Relaxed crystal structures

Co2VSi (I4/mmm), no spin, relaxed in r2SCAN:
{"group": "I4/mmm", "cell": {"a": 3.635, "c": 6.614}, "sites": [["Co", "4d", 0, 0.5, 0.25], ["V", "2a", 0, 0, 0], ["Si", "2b", 0, 0, 0.5]]}
